Relaxed point defects in Sc2Ge2O7 (Fd-3m)

Each is one defect in a periodic cell, named by the atoms that it adds and removes. Nearby atoms may have rearranged, and its site needn't be the most stable one. Unless it was free, the lattice is the bulk crystal's, which may come from another functional.

Nb in place of one Sc atom (Ge16NbO56Sc15, atomic moments summing to 1.8 μB), relaxed in r2SCAN:
88
Lattice="0 9.6072 0 -9.6072 0 0 0 0 9.6072" pbc="T T T"
Sc -7.196 2.403 0.006
Sc -2.388 7.196 0.004
O -1.198 3.599 0.79
O -6.008 8.408 0.789
O -5.584 1.203 1.199
O -1.589 1.207 1.206
O -3.596 3.193 1.203
O -8.404 4.023 1.199
O -6.414 6.01 1.202
O -3.606 5.999 1.202
O -0.791 6.006 1.197
O -8.4 8.019 1.205
O -3.603 8.815 1.199
O -8.348 1.26 1.256
O -5.998 3.608 1.607
O -1.209 8.398 1.584
Ge -4.802 2.402 2.401
Sc -0.01 2.398 2.394
Ge -7.204 4.803 2.4
Sc -2.413 4.8 2.409
Sc -4.802 7.204 2.399
Ge 0 7.203 2.403
Sc -7.209 9.605 2.401
Ge -2.405 9.606 2.402
O -3.597 1.203 3.19
O -8.402 6.011 3.188
O -1.199 0.791 3.597
O -5.997 1.61 3.607
O -7.998 3.612 3.609
O -4.009 3.604 3.6
O -1.205 3.606 3.607
O -6.003 5.599 3.601
O -1.204 6.413 3.594
O -8.815 8.408 3.598
O -5.999 8.403 3.605
O -3.193 8.402 3.595
O -8.405 1.201 4.02
O -3.603 6.003 4.008
Sc -4.805 0.002 4.8
Ge 0 0 4.802
Ge -7.206 2.402 4.801
Sc -2.399 2.403 4.808
Sc -9.603 4.801 4.797
Ge -4.804 4.803 4.802
Sc -7.199 7.2 4.802
Ge -2.401 7.205 4.801
O -6.004 3.603 5.596
O -1.2 8.405 5.582
O -6.415 1.204 6.008
O -3.609 1.203 5.997
O -0.793 1.201 6.002
O -8.403 3.192 6.009
O -3.603 4.009 6.002
O -8.402 5.998 5.994
O -5.597 6.005 6.002
O -1.609 5.997 5.996
O -3.609 7.997 5.996
O -8.406 8.816 6.004
O -1.204 3.596 6.414
O -6.01 8.404 6.413
Ge -7.203 0.001 7.202
Sc -4.805 2.406 7.197
Ge 0.001 2.402 7.202
Sc -7.207 4.8 7.201
Ge -2.401 4.804 7.203
Sc -9.602 7.21 7.197
Ge -4.804 7.206 7.204
Sc -2.412 9.604 7.208
O -8.4 1.207 8.018
O -3.61 5.997 7.995
O -1.259 8.346 8.345
O -6.006 0.793 8.406
O -1.209 1.586 8.396
O -8.815 3.602 8.404
O -5.999 3.609 8.401
O -3.193 3.598 8.401
O -1.202 5.585 8.405
O -6.009 6.415 8.402
O -8.02 8.399 8.396
O -4.022 8.409 8.401
O -3.602 1.2 8.814
O -8.407 6.005 8.812
Nb -9.606 0.001 9.604
Ge -4.804 -0.001 9.605
Ge -2.405 2.404 9.604
Sc -4.801 4.81 9.598
Ge 0.001 4.802 9.605
Ge -7.203 7.203 9.604

Nb in place of one Sc atom (Ge16NbO56Sc15, charge -2), loosely relaxed in r2SCAN:
88
Lattice="0 9.6072 0 -9.6072 0 0 0 0 9.6072" pbc="T T T"
Nb -9.589 0.04 0.033
Ge -4.809 0.003 0.003
Sc -4.823 4.808 0.001
Sc -2.343 7.287 0.078
O -1.223 3.617 0.787
O -6.003 8.395 0.792
O -5.56 1.193 1.199
O -1.641 1.224 1.219
O -3.607 3.202 1.207
O -8.42 4.051 1.184
O -6.418 6.009 1.207
O -3.622 6.003 1.208
O -0.803 6.014 1.196
O -8.395 7.979 1.221
O -3.606 8.814 1.206
O -8.232 1.373 1.375
O -5.982 3.635 1.624
O -1.222 8.397 1.63
Sc -0.089 2.326 2.321
Sc -7.288 9.529 2.337
Ge -2.423 0.001 2.418
Ge -4.828 2.399 2.397
Ge -7.22 4.784 2.394
Sc -2.426 4.795 2.399
Sc -4.826 7.193 2.41
Ge -0.01 7.191 2.414
O -3.604 1.213 3.2
O -8.416 5.998 3.194
O -1.216 0.79 3.609
O -5.981 1.624 3.633
O -7.999 3.622 3.621
O -4.017 3.608 3.602
O -1.225 3.615 3.611
O -6.019 5.601 3.603
O -1.224 6.407 3.59
O -8.826 8.388 3.613
O -6.001 8.395 3.622
O -3.208 8.404 3.604
O -3.62 6.01 4.007
O -8.414 1.184 4.053
Sc -4.816 0.006 4.803
Ge -7.218 2.397 4.787
Sc -2.423 2.41 4.798
Ge -4.815 4.807 4.803
Sc -0.004 4.795 4.788
Sc -7.212 7.2 4.804
Ge -2.408 7.208 4.815
Ge -0.007 9.605 4.807
O -6.018 3.609 5.598
O -1.2 8.405 5.566
O -6.417 1.212 6.011
O -3.622 1.211 5.996
O -0.804 1.202 6.007
O -8.416 3.198 5.997
O -3.618 4.009 6.004
O -8.412 5.994 5.989
O -5.61 6.007 6.003
O -1.63 5.98 5.977
O -3.628 7.992 5.986
O -8.408 8.81 6.008
O -1.225 3.596 6.404
O -6.013 8.402 6.411
Ge -7.2 0.001 7.194
Sc -4.812 2.417 7.2
Ge -0.013 2.418 7.187
Sc -7.209 4.809 7.195
Ge -2.408 4.82 7.205
Ge -4.794 7.209 7.207
Sc -2.346 0.071 7.274
Sc -9.55 7.267 7.266
O -8.399 1.222 7.971
O -3.635 5.982 7.986
O -1.318 8.293 8.291
O -6.01 0.79 8.401
O -1.224 1.63 8.392
O -8.829 3.614 8.387
O -6.006 3.619 8.393
O -3.21 3.603 8.398
O -1.201 5.57 8.401
O -6.014 6.411 8.399
O -7.988 8.395 8.393
O -4.044 8.412 8.413
O -3.612 1.21 8.81
O -8.408 6.009 8.807
Sc -7.303 2.328 9.515
Ge -2.424 2.42 9.604
Ge -0.009 4.81 9.602
Ge -7.201 7.197 9.606

Nb in place of one Sc atom (Ge16NbO56Sc15, charge -1, atomic moments summing to 0.9 μB), relaxed in r2SCAN:
88
Lattice="0 9.6072 0 -9.6072 0 0 0 0 9.6072" pbc="T T T"
Sc -2.368 7.23 0.017
O -1.212 3.609 0.788
O -5.998 8.395 0.788
O -5.581 1.191 1.202
O -1.61 1.221 1.213
O -3.607 3.195 1.202
O -8.417 4.026 1.202
O -6.411 6 1.201
O -3.604 6.003 1.201
O -0.792 6.01 1.194
O -8.386 7.997 1.213
O -3.599 8.814 1.196
O -8.328 1.28 1.317
O -6.002 3.605 1.612
O -1.202 8.404 1.582
Ge -2.409 0.001 2.404
Ge -4.813 2.398 2.403
Sc -0.053 2.385 2.352
Ge -7.208 4.793 2.402
Sc -2.416 4.801 2.409
Ge -9.605 7.198 2.404
Sc -4.802 7.199 2.403
Sc -7.225 9.556 2.356
O -3.599 1.204 3.192
O -8.402 6.008 3.191
O -1.2 0.792 3.595
O -5.987 1.614 3.622
O -7.993 3.62 3.622
O -4.011 3.605 3.599
O -1.214 3.618 3.615
O -6.002 5.597 3.599
O -1.21 6.414 3.585
O -8.813 8.406 3.595
O -5.988 8.394 3.614
O -3.192 8.396 3.585
O -8.408 1.198 4.047
O -3.603 6.003 4.005
Sc -4.803 0.001 4.799
Ge 0.001 0 4.802
Ge -7.21 2.397 4.797
Sc -2.398 2.401 4.805
Sc -9.605 4.804 4.798
Ge -4.803 4.804 4.802
Sc -7.199 7.202 4.801
Ge -2.398 7.208 4.807
O -6.003 3.603 5.597
O -1.197 8.407 5.555
O -6.413 1.211 6.018
O -3.618 1.213 5.988
O -0.795 1.201 6.007
O -8.397 3.193 6.018
O -3.604 4.009 6.003
O -8.393 5.988 5.987
O -5.597 6.004 6.003
O -1.612 5.987 5.982
O -3.619 7.995 5.982
O -8.406 8.812 6.008
O -1.205 3.598 6.413
O -6.008 8.403 6.411
Ge -7.199 0 7.199
Sc -4.806 2.412 7.195
Ge -0.001 2.408 7.199
Sc -7.2 4.8 7.199
Ge -2.398 4.814 7.199
Sc -9.556 7.224 7.246
Ge -4.793 7.209 7.199
Sc -2.389 0.049 7.253
O -8.406 1.202 8.022
O -3.607 6.001 7.99
O -1.279 8.326 8.286
O -6.01 0.792 8.408
O -1.221 1.61 8.39
O -8.816 3.598 8.408
O -6.003 3.604 8.402
O -3.195 3.607 8.401
O -1.191 5.579 8.402
O -6 6.413 8.401
O -7.996 8.385 8.389
O -4.027 8.418 8.399
O -3.611 1.213 8.814
O -8.395 5.996 8.814
Ge -4.803 0 9.606
Nb -0.001 0 9.605
Sc -7.23 2.373 9.591
Ge -2.414 2.413 9.605
Sc -4.802 4.806 9.6
Ge 0 4.803 9.606
Ge -7.194 7.193 9.605

Nb in place of one Sc atom (Ge32NbO112Sc31, charge +2), relaxed in r2SCAN:
176
Lattice="-9.6072 0 9.6072 0 9.6072 9.6072 -9.6072 9.6072 0" pbc="T T T"
Ge -2.409 2.405 0.002
O -1.57 1.136 1.135
O -8.48 8.034 1.125
O -3.594 3.181 1.205
O -6.425 6.014 1.206
Sc -2.407 4.812 2.405
Sc -4.796 7.201 2.405
O -3.592 1.204 3.179
O -8.404 6.016 3.176
O -4.01 3.6 3.601
O -1.201 3.601 3.601
O -6.009 5.598 3.601
O -8.802 8.418 3.572
O -6.005 8.409 3.602
O -10.798 10.411 3.575
O -3.606 6.002 4.009
O -8.401 10.812 3.988
Sc -2.408 2.404 4.811
Ge -4.81 4.798 4.798
Ge -12.01 7.204 4.806
Sc -7.202 7.199 4.811
Ge -9.607 9.606 4.791
Sc -4.807 9.607 4.802
Ge -7.205 12.011 4.81
Sc -9.606 14.404 4.799
O -6.008 3.6 5.597
O -10.805 8.406 5.586
O -6.427 1.206 6.012
O -8.402 3.178 6.014
O -3.606 4.009 6.002
O -11.213 5.999 5.999
O -8.407 5.998 5.999
O -5.597 6.002 6.003
O -1.608 6.008 6.007
O -13.214 8.002 6
O -3.598 7.998 6.008
O -8.4 8.814 5.987
O -13.215 10.807 6
O -10.399 10.812 5.989
O -6.412 10.806 5.999
O -8.409 12.802 5.999
O -6.001 8.406 6.409
O -10.808 13.212 6.409
Sc -0.035 7.149 7.149
Sc -4.795 2.406 7.2
Ge -12.011 4.807 7.205
Sc -7.202 4.811 7.2
Ge -14.406 7.204 7.205
Sc -9.606 7.206 7.205
Ge -4.812 7.201 7.203
Sc -12.008 9.608 7.205
Ge -7.207 9.606 7.203
Sc -2.461 9.572 7.156
Ge -9.609 12.007 7.203
Sc -4.813 12.013 7.2
Ge -12.013 14.401 7.202
Sc -7.202 14.401 7.2
O -8.489 1.117 8.026
O -13.215 5.999 8.004
O -3.598 6.009 8.001
O -8.404 10.81 7.999
O -8.799 3.57 8.417
O -6.001 3.606 8.411
O -10.805 5.586 8.406
O -6.001 6.41 8.407
O -13.629 8.409 8.407
O -10.812 8.403 8.402
O -8.002 8.399 8.399
O -3.991 8.402 8.398
O -15.644 10.415 8.417
O -5.992 10.398 8.398
O -10.815 11.212 8.399
O -12.805 13.212 8.407
O -8.817 13.221 8.398
O -6.002 13.214 8.405
O -10.813 15.222 8.398
O -1.148 8.457 8.454
O -8.4 5.987 8.814
O -13.227 10.814 8.815
O -3.577 10.796 8.8
O -8.417 15.637 8.798
Ge -9.606 4.791 9.605
Sc -4.798 4.811 9.601
Sc -12.007 7.207 9.609
Ge -7.207 7.204 9.606
Sc -2.435 7.161 9.598
Ge -14.425 9.608 9.606
Sc -9.608 9.606 9.604
Ge -4.797 9.606 9.604
Ge -12.01 12.007 9.606
Sc -7.208 12.005 9.604
Ge -9.607 14.417 9.604
Sc -4.803 14.408 9.607
Ge -7.199 16.802 9.609
Sc -16.752 12.07 9.651
O -10.797 3.576 10.412
O -15.641 8.418 10.413
O -5.995 8.401 10.395
O -10.813 13.22 10.395
O -8.398 3.99 10.811
O -13.214 6.001 10.807
O -10.397 5.989 10.811
O -6.41 6.002 10.807
O -8.404 7.999 10.81
O -13.227 8.817 10.813
O -3.585 8.802 10.798
O -18.064 10.756 10.751
O -15.224 10.816 10.812
O -11.216 10.81 10.811
O -8.406 10.808 10.807
O -5.591 10.807 10.803
O -13.213 12.804 10.806
O -8.408 13.624 10.803
O -13.208 15.612 10.806
O -10.413 15.632 10.795
O -10.816 8.399 11.211
O -15.617 13.205 11.215
O -6.001 13.214 11.211
O -10.755 18.067 11.176
Ge -7.204 4.813 12.012
Ge -9.609 7.204 12.007
Sc -4.813 7.203 12.011
Ge -12.011 9.606 12.007
Sc -7.209 9.604 12.004
Ge -2.407 9.604 12.01
Ge -14.4 12.011 12.012
Sc -9.611 12.005 12.004
Ge -4.808 12.008 12.008
Sc -12.015 14.399 12.014
Ge -7.207 14.406 12.008
Ge -9.612 16.808 12.011
Sc -16.769 9.632 12.06
Sc -19.202 12.048 12.05
O -8.409 6.002 12.803
O -13.213 10.806 12.804
O -10.809 6.408 13.21
O -12.806 8.406 13.211
O -8.819 8.399 13.221
O -6.003 8.406 13.211
O -10.815 10.396 13.221
O -15.618 11.213 13.203
O -6.001 11.21 13.213
O -17.61 13.204 13.203
O -13.618 13.211 13.211
O -10.81 13.211 13.212
O -8.006 13.214 13.213
O -15.612 15.204 13.212
O -10.813 16.03 13.199
O -12.791 18.009 13.199
O -8.41 10.805 13.624
O -13.21 15.612 13.616
Ge -12.013 7.201 14.399
Sc -7.203 7.199 14.399
Ge -9.609 9.605 14.419
Sc -4.799 9.605 14.404
Sc -12.013 12.01 14.401
Ge -7.207 12.008 14.403
Ge -14.408 14.414 14.415
Sc -9.61 14.413 14.405
O -10.815 8.398 15.222
O -15.612 13.21 15.202
O -8.417 8.798 15.635
O -13.213 10.802 15.61
O -10.416 10.797 15.635
O -13.21 13.615 15.614
O -18.019 15.608 15.608
O -15.206 15.612 15.614
O -10.815 13.2 16.03
O -15.62 18.007 16.029
Ge -7.193 9.605 16.798
Ge -9.612 12.019 16.8
O -12.787 13.198 18.009
O -15.623 16.034 18.008
O -10.737 11.182 18.082
O -17.638 18.085 18.082
Nb -9.583 9.615 19.177

Nb in place of one Sc atom (Ge32NbO112Sc31, charge +1, atomic moments summing to 0.9 μB), relaxed in r2SCAN:
176
Lattice="-9.6072 0 9.6072 0 9.6072 9.6072 -9.6072 9.6072 0" pbc="T T T"
Ge -2.413 2.41 0.001
O -1.579 1.201 1.19
O -3.602 3.19 1.205
O -6.418 6.007 1.206
O -8.414 8.03 1.181
Ge -2.403 0.007 2.402
Sc -2.405 4.808 2.404
Ge -9.601 7.206 2.4
Sc -4.801 7.205 2.402
Sc -7.194 9.612 2.433
Sc -9.611 12.024 2.425
O -3.598 1.203 3.188
O -8.405 6.011 3.186
O -4.016 3.599 3.604
O -1.206 3.604 3.606
O -6.009 5.593 3.604
O -8.809 8.412 3.592
O -6.005 8.404 3.606
O -10.805 10.405 3.596
O -3.606 6.002 4.007
O -8.406 10.808 4.015
Sc -2.408 2.405 4.811
Ge -4.807 4.8 4.803
Sc -0.001 4.8 4.803
Ge -12.007 7.207 4.8
Sc -7.201 7.199 4.811
Ge -9.61 9.605 4.806
Sc -4.807 9.606 4.803
Ge -7.207 12.01 4.811
O -6.009 3.598 5.601
O -10.808 8.404 5.596
O -6.431 1.203 6.021
O -8.405 3.176 6.022
O -3.608 4.007 6.006
O -11.215 5.999 5.994
O -8.403 5.993 6.003
O -5.599 6 6.006
O -1.608 6.004 6.001
O -13.214 7.999 5.995
O -3.601 8 6.003
O -8.405 8.808 6
O -13.221 10.81 6.004
O -10.405 10.807 6.003
O -6.414 10.806 6.008
O -8.409 12.801 6.009
O -6.005 8.404 6.411
O -10.81 13.207 6.41
Sc -4.809 2.404 7.209
Ge -12.009 4.806 7.204
Sc -7.202 4.798 7.209
Ge -2.402 4.798 7.201
Ge -14.408 7.205 7.204
Sc -9.606 7.201 7.203
Ge -4.808 7.205 7.202
Sc -0.009 7.183 7.176
Sc -12.013 9.608 7.204
Ge -7.208 9.603 7.207
Sc -2.432 9.592 7.179
Ge -9.611 12.005 7.208
Sc -4.812 12.008 7.205
Sc -7.207 14.404 7.206
O -8.498 1.108 8.031
O -13.208 6.006 7.999
O -3.595 6.011 7.999
O -8.411 10.802 8
O -8.808 3.563 8.423
O -6.009 3.599 8.423
O -10.802 5.592 8.399
O -5.999 6.409 8.408
O -13.622 8.412 8.401
O -10.811 8.404 8.401
O -8 8.396 8.403
O -4.004 8.408 8.401
O -1.191 8.415 8.382
O -15.65 10.405 8.421
O -6.005 10.396 8.409
O -10.818 11.214 8.406
O -12.806 13.214 8.407
O -8.82 13.206 8.411
O -6.006 13.209 8.409
O -10.808 15.209 8.402
O -8.398 5.986 8.811
O -13.229 10.816 8.812
O -3.6 10.809 8.815
O -8.404 15.61 8.815
Ge -9.608 4.796 9.603
Sc -4.8 4.807 9.604
Sc -12.008 7.207 9.607
Ge -7.204 7.2 9.607
Sc -2.416 7.18 9.573
Ge -14.42 9.606 9.604
Sc -9.61 9.605 9.606
Ge -4.801 9.607 9.61
Ge -12.015 12.011 9.608
Sc -7.21 12.004 9.608
Ge -9.607 14.413 9.61
Sc -4.806 14.41 9.607
Ge -7.198 16.802 9.607
Sc -16.778 12.047 9.671
O -10.809 3.598 10.401
O -15.618 8.405 10.4
O -5.993 8.398 10.401
O -10.818 13.223 10.403
O -8.404 4.004 10.811
O -13.212 6.003 10.807
O -10.398 6.001 10.804
O -6.41 5.999 10.808
O -8.403 7.996 10.807
O -13.215 8.816 10.805
O -3.576 8.811 10.796
O -18.025 10.799 10.829
O -15.214 10.811 10.811
O -11.219 10.813 10.809
O -8.41 10.806 10.811
O -5.598 10.802 10.813
O -13.218 12.804 10.808
O -8.415 13.617 10.815
O -13.204 15.616 10.797
O -10.406 15.642 10.792
O -10.81 8.406 11.211
O -15.622 13.201 11.218
O -6.009 13.207 11.217
O -10.741 18.083 11.171
Ge -7.208 4.81 12.016
Ge -9.608 7.205 12.005
Ge -12.011 9.607 12.005
Sc -7.207 9.603 12.009
Ge -14.407 12.006 12.015
Sc -9.613 12.009 12.01
Ge -4.81 12.007 12.011
Sc -12.017 14.41 12.01
Ge -7.209 14.406 12.011
Sc -14.41 16.809 12.007
O -8.408 6.005 12.804
O -13.212 10.807 12.805
O -10.81 6.409 13.205
O -12.806 8.405 13.206
O -8.816 8.406 13.208
O -6 8.403 13.21
O -10.812 10.401 13.21
O -15.616 11.213 13.211
O -6.003 11.212 13.219
O -17.609 13.209 13.213
O -13.618 13.21 13.211
O -10.814 13.216 13.213
O -8.003 13.214 13.221
O -15.611 15.206 13.21
O -10.813 16.034 13.191
O -12.788 18.009 13.193
O -8.41 10.808 13.618
O -13.209 15.613 13.616
Ge -12.011 7.202 14.402
Sc -7.205 7.2 14.405
Ge -9.609 9.607 14.409
Sc -4.805 9.606 14.41
Sc -12.015 12.008 14.407
Ge -7.211 12.005 14.413
Ge -14.411 14.412 14.414
Sc -9.609 14.409 14.41
O -10.811 8.402 15.2
O -15.612 13.21 15.208
O -8.41 8.803 15.614
O -13.216 10.806 15.61
O -10.412 10.804 15.617
O -13.21 13.618 15.613
O -18.014 15.606 15.608
O -15.203 15.612 15.613
O -10.813 13.203 16.028
O -15.617 18.009 16.026
Ge -9.62 12.008 16.811
Ge -16.813 19.201 16.809
O -10.804 11.184 18.034
O -12.798 13.206 18.011
O -15.614 16.023 18.011
O -17.638 18.009 18.024
Nb -9.602 9.614 19.2

Nb in place of one Sc atom (Ge16NbO56Sc15, charge +2), loosely relaxed in HSE06:
88
Lattice="0 9.6072 0 -9.6072 0 0 0 0 9.6072" pbc="T T T"
Ge -2.406 2.403 0.002
Sc -7.142 2.461 0.041
Ge -7.202 7.199 0.001
O -1.192 3.586 0.799
O -6.026 8.416 0.799
O -8.461 1.144 1.136
O -1.561 1.131 1.132
O -8.487 8.045 1.118
O -5.61 1.208 1.202
O -3.592 3.181 1.204
O -8.4 3.999 1.201
O -6.427 6.014 1.203
O -3.603 6.003 1.199
O -0.8 6.016 1.191
O -3.599 8.808 1.198
O -6.003 3.603 1.604
O -1.148 8.462 1.558
Sc -9.602 2.437 2.437
Ge -4.797 2.404 2.405
Ge -7.203 4.808 2.405
Sc -2.416 4.8 2.413
Sc -4.802 7.202 2.406
Ge -0.004 7.205 2.401
Ge -2.405 9.604 2.401
Sc -7.162 0.026 2.451
O -3.593 1.203 3.179
O -8.404 6.017 3.173
O -1.194 0.798 3.585
O -6.005 1.603 3.6
O -8.007 3.605 3.603
O -4.009 3.603 3.602
O -1.2 3.602 3.603
O -6.006 5.6 3.603
O -1.203 6.424 3.592
O -8.807 8.416 3.581
O -6.003 8.41 3.604
O -3.182 8.404 3.594
O -8.403 1.204 3.996
O -3.603 6.004 4.008
Sc -4.8 0 4.796
Ge 0 0 4.801
Ge -7.204 2.406 4.804
Sc -2.408 2.407 4.805
Sc -9.605 4.803 4.792
Ge -4.805 4.804 4.804
Sc -7.196 7.194 4.8
Ge -2.404 7.202 4.797
O -6.006 3.602 5.598
O -1.203 8.402 5.607
O -6.429 1.205 6.011
O -3.608 1.196 5.999
O -0.802 1.196 6.014
O -8.403 3.177 6.014
O -3.604 4.008 6.005
O -8.409 5.997 5.996
O -5.598 6.005 6.005
O -1.603 6.004 6.003
O -3.6 8.003 6.005
O -8.41 8.804 6.014
O -1.204 3.595 6.425
O -6.01 8.403 6.424
Sc -0.024 7.153 7.147
Sc -4.802 2.413 7.195
Ge -0.004 2.408 7.197
Sc -7.198 4.801 7.196
Ge -2.405 4.801 7.202
Ge -4.806 7.202 7.204
Ge -7.195 9.606 7.193
Sc -2.463 9.575 7.158
O -8.493 1.111 8.036
O -3.602 6.004 8.005
O -6.026 0.804 8.413
O -8.805 3.582 8.411
O -5.996 3.61 8.411
O -3.177 3.593 8.403
O -1.201 5.608 8.401
O -6.013 6.431 8.404
O -3.999 8.41 8.397
O -1.128 1.562 8.477
O -8.045 8.479 8.473
O -1.137 8.466 8.464
O -3.591 1.196 8.806
O -8.41 6.016 8.802
Nb -9.577 0.013 9.572
Ge -4.807 0 9.606
Ge -9.605 4.8 9.605
Sc -4.796 4.813 9.6
Sc -2.425 7.155 9.606

Nb in place of one Sc atom (Ge16NbO56Sc15, charge +1, atomic moments summing to 0.9 μB), relaxed in HSE06:
88
Lattice="0 9.6072 0 -9.6072 0 0 0 0 9.6072" pbc="T T T"
Ge -2.412 2.415 0.001
Sc -7.16 2.448 0.074
O -1.205 3.615 0.793
O -5.993 8.401 0.79
O -8.42 1.193 1.217
O -5.6 1.202 1.208
O -1.571 1.205 1.184
O -3.603 3.195 1.204
O -8.408 4.009 1.212
O -6.412 6.006 1.204
O -3.594 6.013 1.187
O -0.787 6.04 1.173
O -8.41 8.038 1.17
O -3.577 8.819 1.185
O -6.016 3.593 1.616
O -1.125 8.486 1.552
Sc -7.192 0.007 2.431
Ge -2.398 0.011 2.396
Ge -4.799 2.403 2.409
Sc -0.01 2.42 2.418
Ge -7.205 4.81 2.409
Sc -2.416 4.808 2.41
Ge -9.596 7.212 2.391
Sc -4.796 7.21 2.392
O -3.596 1.202 3.187
O -8.402 6.019 3.183
O -1.197 0.799 3.596
O -6 1.608 3.614
O -8.002 3.618 3.621
O -4.012 3.607 3.601
O -1.205 3.613 3.607
O -6.003 5.599 3.605
O -1.203 6.431 3.573
O -8.808 8.418 3.585
O -5.994 8.405 3.603
O -3.176 8.404 3.579
O -8.404 1.208 4.012
O -3.599 6.005 4.003
Ge -9.604 0.002 4.801
Sc -4.802 0.005 4.796
Ge -7.207 2.403 4.812
Sc -2.396 2.408 4.813
Sc -9.6 4.806 4.792
Ge -4.801 4.806 4.805
Sc -7.19 7.197 4.802
Ge -2.397 7.206 4.791
O -6.003 3.603 5.603
O -1.195 8.401 5.587
O -6.428 1.207 6.024
O -3.612 1.205 6
O -0.801 1.2 6.005
O -8.4 3.178 6.03
O -3.601 4.011 6.005
O -8.397 5.993 5.996
O -5.591 6.006 6.005
O -1.6 5.997 5.985
O -3.599 8.004 5.993
O -8.401 8.804 5.999
O -1.202 3.592 6.421
O -6.003 8.407 6.418
Sc -4.814 2.406 7.202
Ge -0.008 2.397 7.208
Sc -7.206 4.788 7.205
Ge -2.396 4.804 7.196
Ge -4.799 7.209 7.198
Sc 0 7.186 7.171
Ge -7.204 9.597 7.203
Sc -2.434 9.592 7.181
O -8.503 1.099 8.035
O -3.586 6.017 7.996
O -6.037 0.795 8.422
O -1.195 1.573 8.431
O -8.81 3.565 8.427
O -6.002 3.604 8.421
O -3.187 3.61 8.404
O -1.186 5.599 8.389
O -5.99 6.418 8.407
O -8.029 8.4 8.415
O -4.002 8.42 8.391
O -1.181 8.419 8.381
O -3.613 1.213 8.813
O -8.387 5.985 8.809
Nb -9.596 0.011 9.589
Ge -4.805 0.003 9.604
Ge -9.603 4.803 9.605
Sc -4.791 4.821 9.588
Ge -7.192 7.195 9.604
Sc -2.407 7.181 9.571

Nb in place of one Sc atom (Ge16NbO56Sc15, atomic moments summing to 1.8 μB), loosely relaxed in HSE06:
88
Lattice="0 9.6072 0 -9.6072 0 0 0 0 9.6072" pbc="T T T"
Sc -7.197 2.404 0.007
O -1.195 3.596 0.79
O -6.009 8.41 0.788
O -5.586 1.203 1.198
O -1.579 1.203 1.202
O -3.593 3.192 1.203
O -8.405 4.022 1.199
O -6.413 6.012 1.201
O -3.606 6 1.201
O -0.791 6.009 1.193
O -8.404 8.028 1.201
O -3.602 8.815 1.198
O -8.353 1.254 1.251
O -5.999 3.608 1.608
O -1.205 8.402 1.579
Sc -7.208 0 2.403
Ge -2.403 0 2.399
Ge -4.802 2.401 2.399
Sc -0.004 2.401 2.396
Ge -7.206 4.806 2.399
Sc -2.41 4.8 2.407
Sc -4.804 7.207 2.4
Ge 0.001 7.205 2.399
O -3.596 1.203 3.19
O -8.404 6.012 3.19
O -1.197 0.79 3.594
O -5.997 1.61 3.608
O -7.997 3.612 3.609
O -4.009 3.605 3.6
O -1.203 3.605 3.606
O -6.004 5.598 3.601
O -1.203 6.415 3.592
O -8.816 8.41 3.595
O -6 8.405 3.605
O -3.191 8.403 3.593
O -8.405 1.201 4.019
O -3.602 6.003 4.005
Sc -4.804 0.001 4.8
Ge 0 0 4.801
Ge -7.206 2.402 4.802
Sc -2.398 2.402 4.807
Sc -9.604 4.802 4.798
Ge -4.803 4.804 4.803
Sc -7.199 7.202 4.801
Ge -2.401 7.204 4.801
O -6.004 3.603 5.597
O -1.2 8.404 5.582
O -6.415 1.203 6.01
O -3.608 1.202 5.999
O -0.791 1.199 6.003
O -8.404 3.192 6.01
O -3.603 4.006 6.003
O -8.403 6.001 5.997
O -5.6 6.005 6.002
O -1.609 5.997 5.996
O -3.608 7.998 5.996
O -8.41 8.814 6.006
O -1.204 3.594 6.414
O -6.012 8.404 6.414
Ge -7.206 0.001 7.204
Sc -4.805 2.405 7.201
Ge -0.001 2.4 7.205
Sc -7.209 4.8 7.204
Ge -2.402 4.803 7.203
Ge -4.803 7.205 7.202
Sc -0.002 7.209 7.199
Sc -2.41 9.6 7.208
O -8.405 1.202 8.024
O -3.611 5.996 7.997
O -6.008 0.792 8.407
O -1.204 1.58 8.402
O -8.816 3.6 8.405
O -6 3.608 8.402
O -3.192 3.596 8.403
O -1.204 5.584 8.406
O -6.01 6.417 8.403
O -8.026 8.403 8.4
O -4.023 8.409 8.4
O -1.254 8.351 8.351
O -3.598 1.198 8.815
O -8.409 6.008 8.812
Ge -4.803 0 9.605
Ge -2.401 2.402 9.605
Ge -9.606 4.803 9.605
Sc -4.802 4.808 9.599
Ge -7.207 7.205 9.606
Sc -2.39 7.197 9.606
Nb -0.001 9.605 9.601
